Relaxed structures: I41/a BaMoO4(001) on P-4m2 AlGaAs2(001) [zincblende (100)]

1 cell of BaMoO4(001) on 2 of AlGaAs2(001), with [010] along [110]; the film is strained by +1.1% and +1.1% in the plane and −1.8% along its normal. The learned potential PET-MAD placed the film on the substrate, for up to three pairs of terminations. DFT then relaxed up to 6 Å on each side of the interface, with the rest of the substrate held and the rest of the film rigid, and the same atoms of each slab alone.

The interface (8 Al, 16 As, 6 Ba, 8 Ga, 6 Mo and 24 O atoms), relaxed in r2SCAN+rVV10:
68
Lattice="3.9959 3.9959 0 -3.9959 3.9959 0 0 0 53.76" pbc="T T F"
Ga 0 0 7.176
As -0.003 2.283 7.224
As 0 5.709 7.228
Al -1.999 5.991 8.719
Al 1.997 5.99 8.721
As -2.003 3.994 10.157
As 2.004 3.992 10.157
Ga 0 0 11.57
Ga 0 3.996 11.57
As 0 1.998 12.991
As 0 5.994 12.991
Al -1.998 1.998 14.406
Al 1.998 1.998 14.406
As -1.998 3.996 15.821
As 1.998 3.996 15.821
Ga 0 0 17.242
Ga 0 3.996 17.242
As 0 1.998 18.663
As 0 5.994 18.663
Al -1.998 1.998 20.078
Al 1.998 1.998 20.078
As -1.998 3.996 21.493
As 1.998 3.996 21.493
Ga 0 0 22.923
Ga 0 3.996 22.897
As 0.024 2.018 24.326
As -0.023 5.973 24.325
Al -1.998 1.998 25.693
Al 1.998 1.998 25.794
As -2.275 3.929 27.2
As 2.277 4.062 27.2
Ga 0.001 3.997 27.816
O 0.477 2.529 29.242
O -0.473 5.465 29.241
Ba -1.996 1.999 30.089
Mo -1.996 5.995 30.058
O 2.455 3.376 31.059
O -2.45 4.618 31.059
O -0.409 2.586 32.271
O 0.415 5.408 32.271
Ba -3.994 3.997 33.239
Mo 0.003 3.997 33.258
O 1.429 3.627 34.245
O -1.424 4.367 34.243
O -0.569 1.627 35.366
O 0.574 6.368 35.365
Mo -1.997 1.997 36.356
Ba -1.996 5.994 36.354
O -1.626 3.425 37.346
O 1.628 4.564 37.346
O 0.373 1.428 38.462
O -0.366 6.562 38.464
Mo -3.994 3.996 39.453
Ba 0.001 3.996 39.456
O -2.567 3.627 40.445
O 2.572 4.367 40.444
O 0.574 2.372 41.565
O -0.569 5.623 41.566
Ba -1.996 2.001 42.556
Mo -1.997 5.994 42.555
O 2.385 3.43 43.534
O -2.38 4.564 43.537
O -0.347 2.5 44.663
O 0.353 5.495 44.664
Mo -0.001 3.998 45.593
Ba -0.001 0.003 45.654
O 1.414 3.703 46.586
O -1.42 4.291 46.581

The strained slab of I41/a BaMoO4(001) alone (6 Ba, 6 Mo and 24 O atoms), relaxed in r2SCAN+rVV10:
36
Lattice="3.9959 3.9959 0 -3.9959 3.9959 0 0 0 30.72" pbc="T T F"
O 0.582 2.296 6.686
O -0.578 5.706 6.679
Ba -1.996 1.999 7.612
Mo -1.994 5.996 7.672
O 2.354 3.496 8.603
O -2.338 4.497 8.601
O -0.375 2.564 9.729
O 0.393 5.429 9.732
Ba -3.989 3.999 10.709
Mo 0.008 3.996 10.71
O 1.435 3.627 11.7
O -1.419 4.367 11.698
O -0.564 1.627 12.821
O 0.579 6.368 12.82
Mo -1.992 1.997 13.812
Ba -1.99 5.994 13.809
O -1.621 3.424 14.801
O 1.634 4.564 14.801
O 0.379 1.428 15.918
O -0.361 6.562 15.919
Mo -3.988 3.996 16.908
Ba 0.007 3.996 16.911
O -2.561 3.627 17.9
O 2.577 4.367 17.899
O 0.579 2.372 19.02
O -0.564 5.623 19.021
Ba -1.99 2.001 20.011
Mo -1.991 5.994 20.01
O 2.39 3.43 20.989
O -2.374 4.564 20.992
O -0.342 2.5 22.118
O 0.358 5.495 22.12
Mo 0.005 3.998 23.048
Ba -3.992 3.999 23.109
O 1.42 3.703 24.041
O -1.415 4.291 24.036
